Relaxed surfaces of Sc3Co2Si3 (Cmcm)

Miller indices refer to the conventional cell with roughly a = 3.9 Å, b = 9.9 Å, c = 12.8 Å. A slab's termination, or an adsorbate's site, needn't be the most stable one. Unless it was free, the lattice is the bulk crystal's, which may come from another functional.

A (010) slab (8 Co, 12 Sc and 12 Si atoms), relaxed in RPBE:
32
Lattice="3.9579 0 0 0 12.9191 0 0 0 23.3166" pbc="T T F"
Sc 1.979 1.422 7.554
Sc 1.979 5.038 7.554
Si 0 6.961 7.781
Si 0 12.418 7.781
Sc 0 9.689 8.124
Si 0 3.23 8.294
Co 1.979 7.516 8.811
Co 1.979 11.863 8.811
Co 0 1.072 9.511
Co 0 5.388 9.511
Si 1.979 9.689 10.001
Sc 1.979 3.23 10.234
Si 1.979 0.537 10.528
Si 1.979 5.922 10.528
Sc 0 7.921 10.851
Sc 0 11.458 10.851
Sc 0 1.461 12.465
Sc 0 4.998 12.465
Si 1.979 6.997 12.789
Si 1.979 12.382 12.789
Sc 1.979 9.689 13.083
Si 1.979 3.23 13.316
Co 0 7.532 13.806
Co 0 11.847 13.806
Co 1.979 1.056 14.505
Co 1.979 5.404 14.505
Si 0 9.689 15.023
Sc 0 3.23 15.193
Si 0 0.501 15.536
Si 0 5.959 15.536
Sc 1.979 7.881 15.763
Sc 1.979 11.497 15.763

A (010) slab with H added as an adsorbate (16 Co, 1 H, 24 Sc and 24 Si atoms), relaxed in RPBE with the first 32 atoms held:
65
Lattice="7.9159 0 0 0 12.9191 0 0 0 23.3166" pbc="T T F"
Sc 1.979 1.422 6.304
Sc 5.937 1.422 6.304
Sc 1.979 5.038 6.304
Sc 5.937 5.038 6.304
Si 0 6.961 6.531
Si 3.958 6.961 6.531
Si 0 12.418 6.531
Si 3.958 12.418 6.531
Sc 0 9.689 6.874
Sc 3.958 9.689 6.874
Si 0 3.23 7.044
Si 3.958 3.23 7.044
Co 1.979 7.516 7.561
Co 5.937 7.516 7.561
Co 1.979 11.863 7.561
Co 5.937 11.863 7.561
Co 0 1.072 8.261
Co 3.958 1.072 8.261
Co 0 5.388 8.261
Co 3.958 5.388 8.261
Si 1.979 9.689 8.751
Si 5.937 9.689 8.751
Sc 1.979 3.23 8.984
Sc 5.937 3.23 8.984
Si 1.979 0.537 9.278
Si 5.937 0.537 9.278
Si 1.979 5.922 9.278
Si 5.937 5.922 9.278
Sc 0 7.921 9.601
Sc 3.958 7.921 9.601
Sc 0 11.458 9.601
Sc 3.958 11.458 9.601
Sc 0 1.457 11.213
Sc 3.958 1.464 11.223
Sc 0 4.998 11.186
Sc 3.958 5.004 11.209
Si 1.98 6.993 11.54
Si 5.936 6.993 11.54
Si 1.98 12.382 11.541
Si 5.936 12.382 11.541
Sc 2.002 9.684 11.831
Sc 5.914 9.684 11.831
Si 1.978 3.248 12.065
Si 5.938 3.248 12.065
Co 0 7.533 12.54
Co 3.958 7.512 12.564
Co 0 11.838 12.557
Co 3.958 11.829 12.566
Co 1.972 1.068 13.255
Co 5.944 1.068 13.255
Co 1.987 5.421 13.279
Co 5.929 5.421 13.279
Si 0 9.682 13.739
Si 3.958 9.666 13.799
Sc 0 3.213 13.934
Sc 3.958 3.261 13.942
Si 0 5.941 14.242
Si 0 0.49 14.296
Si 3.958 0.525 14.267
Si 3.958 6.008 14.329
Sc 1.983 11.501 14.501
Sc 5.933 11.501 14.501
Sc 1.937 7.896 14.561
Sc 5.979 7.896 14.561
H 0 7.006 15.541

A (010) slab with H added as an adsorbate (16 Co, 1 H, 24 Sc and 24 Si atoms), relaxed in RPBE with the first 32 atoms held:
65
Lattice="7.9159 0 0 0 12.9191 0 0 0 23.3166" pbc="T T F"
Sc 1.979 1.422 6.304
Sc 5.937 1.422 6.304
Sc 1.979 5.038 6.304
Sc 5.937 5.038 6.304
Si 0 6.961 6.531
Si 3.958 6.961 6.531
Si 0 12.418 6.531
Si 3.958 12.418 6.531
Sc 0 9.689 6.874
Sc 3.958 9.689 6.874
Si 0 3.23 7.044
Si 3.958 3.23 7.044
Co 1.979 7.516 7.561
Co 5.937 7.516 7.561
Co 1.979 11.863 7.561
Co 5.937 11.863 7.561
Co 0 1.072 8.261
Co 3.958 1.072 8.261
Co 0 5.388 8.261
Co 3.958 5.388 8.261
Si 1.979 9.689 8.751
Si 5.937 9.689 8.751
Sc 1.979 3.23 8.984
Sc 5.937 3.23 8.984
Si 1.979 0.537 9.278
Si 5.937 0.537 9.278
Si 1.979 5.922 9.278
Si 5.937 5.922 9.278
Sc 0 7.921 9.601
Sc 3.958 7.921 9.601
Sc 0 11.458 9.601
Sc 3.958 11.458 9.601
Sc 0 1.46 11.216
Sc 3.958 1.463 11.215
Sc 0 5 11.216
Sc 3.958 4.996 11.215
Si 1.979 6.993 11.537
Si 5.937 6.993 11.537
Si 1.979 12.386 11.537
Si 5.937 12.386 11.537
Sc 2.088 9.689 11.808
Sc 5.828 9.689 11.808
Si 1.979 3.23 12.059
Si 5.937 3.23 12.059
Co 0 7.538 12.549
Co 0 11.84 12.549
Co 3.958 7.539 12.56
Co 3.958 11.84 12.56
Co 1.98 1.056 13.259
Co 5.936 1.056 13.259
Co 1.98 5.404 13.259
Co 5.936 5.404 13.259
Si 0 9.689 13.542
Si 3.958 9.689 13.841
Sc 0 3.23 13.937
Sc 3.958 3.23 13.942
Si 0 0.49 14.297
Si 3.958 0.505 14.289
Si 0 5.969 14.297
Si 3.958 5.955 14.289
Sc 1.98 7.866 14.493
Sc 5.936 7.866 14.493
Sc 1.98 11.513 14.493
Sc 5.936 11.513 14.493
H 0 9.689 15.211

A (010) slab with O added as an adsorbate (16 Co, 1 O, 24 Sc and 24 Si atoms), relaxed in RPBE with the first 32 atoms held:
65
Lattice="7.9159 0 0 0 12.9191 0 0 0 23.3166" pbc="T T F"
Sc 1.979 1.422 6.304
Sc 5.937 1.422 6.304
Sc 1.979 5.038 6.304
Sc 5.937 5.038 6.304
Si 0 6.961 6.531
Si 3.958 6.961 6.531
Si 0 12.418 6.531
Si 3.958 12.418 6.531
Sc 0 9.689 6.874
Sc 3.958 9.689 6.874
Si 0 3.23 7.044
Si 3.958 3.23 7.044
Co 1.979 7.516 7.561
Co 5.937 7.516 7.561
Co 1.979 11.863 7.561
Co 5.937 11.863 7.561
Co 0 1.072 8.261
Co 3.958 1.072 8.261
Co 0 5.388 8.261
Co 3.958 5.388 8.261
Si 1.979 9.689 8.751
Si 5.937 9.689 8.751
Sc 1.979 3.23 8.984
Sc 5.937 3.23 8.984
Si 1.979 0.537 9.278
Si 5.937 0.537 9.278
Si 1.979 5.922 9.278
Si 5.937 5.922 9.278
Sc 0 7.921 9.601
Sc 3.958 7.921 9.601
Sc 0 11.458 9.601
Sc 3.958 11.458 9.601
Sc 0 1.46 11.209
Sc 3.958 1.464 11.227
Sc 0 5.001 11.191
Sc 3.958 5.005 11.211
Si 1.987 6.987 11.543
Si 5.929 6.987 11.543
Si 1.986 12.379 11.542
Si 5.93 12.379 11.542
Sc 2.059 9.672 11.855
Sc 5.857 9.672 11.855
Si 1.978 3.247 12.072
Si 5.938 3.247 12.072
Co 0 7.522 12.492
Co 0 11.864 12.539
Co 3.958 7.553 12.556
Co 3.958 11.817 12.579
Co 1.965 1.064 13.254
Co 5.951 1.064 13.254
Co 1.975 5.431 13.273
Co 5.941 5.431 13.273
Si 0 9.742 13.661
Sc 0 3.182 13.939
Si 3.958 9.626 13.887
Sc 3.958 3.278 13.951
Si 0 0.469 14.308
Si 3.958 0.536 14.258
Si 0 5.888 14.275
Si 3.958 6.032 14.28
Sc 1.984 11.5 14.515
Sc 5.932 11.5 14.515
Sc 1.777 7.878 14.679
Sc 6.139 7.878 14.679
O 0 7.061 15.582

A (010) slab with O added as an adsorbate (16 Co, 1 O, 24 Sc and 24 Si atoms), relaxed in RPBE with the first 32 atoms held:
65
Lattice="7.9159 0 0 0 12.9191 0 0 0 23.3166" pbc="T T F"
Sc 1.979 1.422 6.304
Sc 5.937 1.422 6.304
Sc 1.979 5.038 6.304
Sc 5.937 5.038 6.304
Si 0 6.961 6.531
Si 3.958 6.961 6.531
Si 0 12.418 6.531
Si 3.958 12.418 6.531
Sc 0 9.689 6.874
Sc 3.958 9.689 6.874
Si 0 3.23 7.044
Si 3.958 3.23 7.044
Co 1.979 7.516 7.561
Co 5.937 7.516 7.561
Co 1.979 11.863 7.561
Co 5.937 11.863 7.561
Co 0 1.072 8.261
Co 3.958 1.072 8.261
Co 0 5.388 8.261
Co 3.958 5.388 8.261
Si 1.979 9.689 8.751
Si 5.937 9.689 8.751
Sc 1.979 3.23 8.984
Sc 5.937 3.23 8.984
Si 1.979 0.537 9.278
Si 5.937 0.537 9.278
Si 1.979 5.922 9.278
Si 5.937 5.922 9.278
Sc 0 7.921 9.601
Sc 3.958 7.921 9.601
Sc 0 11.458 9.601
Sc 3.958 11.458 9.601
Sc 3.945 1.459 11.204
Sc 7.906 1.461 11.204
Sc 0.003 4.994 11.197
Sc 3.96 5.003 11.223
Si 1.969 12.392 11.543
Si 5.947 12.388 11.542
Si 2.004 6.955 11.603
Si 6 6.955 11.609
Sc 2.041 9.69 11.735
Sc 5.858 9.687 11.796
Si 5.915 3.2 12.048
Si 1.96 3.199 12.065
Co 4.022 7.717 12.436
Co 0.085 7.85 12.452
Co 0.018 11.871 12.615
Co 3.966 11.911 12.551
Co 1.941 1.05 13.247
Co 5.884 1.054 13.246
Co 5.79 5.245 13.279
Co 1.875 5.255 13.281
Si 7.839 9.796 13.632
Si 3.922 9.766 13.739
Sc 3.937 3.262 13.948
Sc 7.87 3.299 13.937
Si 7.803 6.036 13.99
Si 3.825 6.01 14.157
Si 3.892 0.534 14.3
Si 7.886 0.573 14.251
Sc 5.812 7.883 14.404
Sc 1.896 8.03 14.493
Sc 5.839 11.587 14.499
Sc 1.941 11.44 14.589
O 0.813 9.725 15.18

A (010) slab with N added as an adsorbate (16 Co, 1 N, 24 Sc and 24 Si atoms), relaxed in RPBE with the first 32 atoms held:
65
Lattice="7.9159 0 0 0 12.9191 0 0 0 23.3166" pbc="T T F"
Sc 1.979 1.422 6.304
Sc 5.937 1.422 6.304
Sc 1.979 5.038 6.304
Sc 5.937 5.038 6.304
Si 0 6.961 6.531
Si 3.958 6.961 6.531
Si 0 12.418 6.531
Si 3.958 12.418 6.531
Sc 0 9.689 6.874
Sc 3.958 9.689 6.874
Si 0 3.23 7.044
Si 3.958 3.23 7.044
Co 1.979 7.516 7.561
Co 5.937 7.516 7.561
Co 1.979 11.863 7.561
Co 5.937 11.863 7.561
Co 0 1.072 8.261
Co 3.958 1.072 8.261
Co 0 5.388 8.261
Co 3.958 5.388 8.261
Si 1.979 9.689 8.751
Si 5.937 9.689 8.751
Sc 1.979 3.23 8.984
Sc 5.937 3.23 8.984
Si 1.979 0.537 9.278
Si 5.937 0.537 9.278
Si 1.979 5.922 9.278
Si 5.937 5.922 9.278
Sc 0 7.921 9.601
Sc 3.958 7.921 9.601
Sc 0 11.458 9.601
Sc 3.958 11.458 9.601
Sc 0 1.462 11.198
Sc 3.958 1.458 11.218
Sc 0 5.006 11.199
Sc 3.958 4.994 11.2
Si 1.999 6.978 11.549
Si 5.917 6.978 11.549
Si 1.987 12.377 11.539
Si 5.929 12.377 11.539
Sc 2.06 9.668 11.858
Sc 5.855 9.668 11.858
Si 1.978 3.233 12.065
Si 5.938 3.233 12.065
Co 0 7.568 12.432
Co 0 11.898 12.543
Co 3.958 7.608 12.583
Co 3.958 11.818 12.574
Co 1.966 1.057 13.248
Co 5.95 1.057 13.248
Co 1.96 5.39 13.263
Co 5.956 5.39 13.263
Si 0 9.783 13.639
Sc 0 3.183 13.929
Sc 3.958 3.224 13.946
Si 3.958 9.658 13.896
Si 3.958 5.941 14.136
Si 0 0.486 14.314
Si 3.958 0.518 14.269
Si 0 5.9 14.299
Sc 1.982 11.52 14.527
Sc 5.934 11.52 14.527
Sc 1.735 7.898 14.7
Sc 6.181 7.898 14.7
N 0 7.156 15.534

A (010) slab with N added as an adsorbate (16 Co, 1 N, 24 Sc and 24 Si atoms), relaxed in RPBE with the first 32 atoms held:
65
Lattice="7.9159 0 0 0 12.9191 0 0 0 23.3166" pbc="T T F"
Sc 1.979 1.422 6.304
Sc 5.937 1.422 6.304
Sc 1.979 5.038 6.304
Sc 5.937 5.038 6.304
Si 0 6.961 6.531
Si 3.958 6.961 6.531
Si 0 12.418 6.531
Si 3.958 12.418 6.531
Sc 0 9.689 6.874
Sc 3.958 9.689 6.874
Si 0 3.23 7.044
Si 3.958 3.23 7.044
Co 1.979 7.516 7.561
Co 5.937 7.516 7.561
Co 1.979 11.863 7.561
Co 5.937 11.863 7.561
Co 0 1.072 8.261
Co 3.958 1.072 8.261
Co 0 5.388 8.261
Co 3.958 5.388 8.261
Si 1.979 9.689 8.751
Si 5.937 9.689 8.751
Sc 1.979 3.23 8.984
Sc 5.937 3.23 8.984
Si 1.979 0.537 9.278
Si 5.937 0.537 9.278
Si 1.979 5.922 9.278
Si 5.937 5.922 9.278
Sc 0 7.921 9.601
Sc 3.958 7.921 9.601
Sc 0 11.458 9.601
Sc 3.958 11.458 9.601
Sc 0.001 1.473 11.228
Sc 3.957 1.472 11.225
Sc 0.001 4.986 11.228
Sc 3.957 4.988 11.225
Si 1.995 6.977 11.546
Si 5.92 6.977 11.543
Si 1.995 12.402 11.545
Si 5.921 12.401 11.543
Sc 2.231 9.689 11.802
Sc 5.685 9.689 11.802
Si 1.988 3.23 12.125
Si 5.928 3.23 12.114
Co 7.915 7.495 12.475
Co -0.001 11.883 12.474
Co 3.959 7.568 12.582
Co 3.958 11.81 12.582
Co 1.991 1.035 13.288
Co 5.926 1.035 13.285
Co 1.991 5.424 13.289
Co 5.926 5.425 13.284
Si 0 9.689 13.28
Sc 3.963 3.229 13.989
Sc 7.911 3.23 13.981
Si 3.959 9.689 13.959
Si 3.96 0.435 14.267
Si 0 0.496 14.284
Si 0 5.964 14.284
Si 3.96 6.023 14.267
Sc 1.695 8.069 14.62
Sc 6.221 8.07 14.62
Sc 1.694 11.307 14.622
Sc 6.22 11.309 14.62
N 0 9.691 15.108
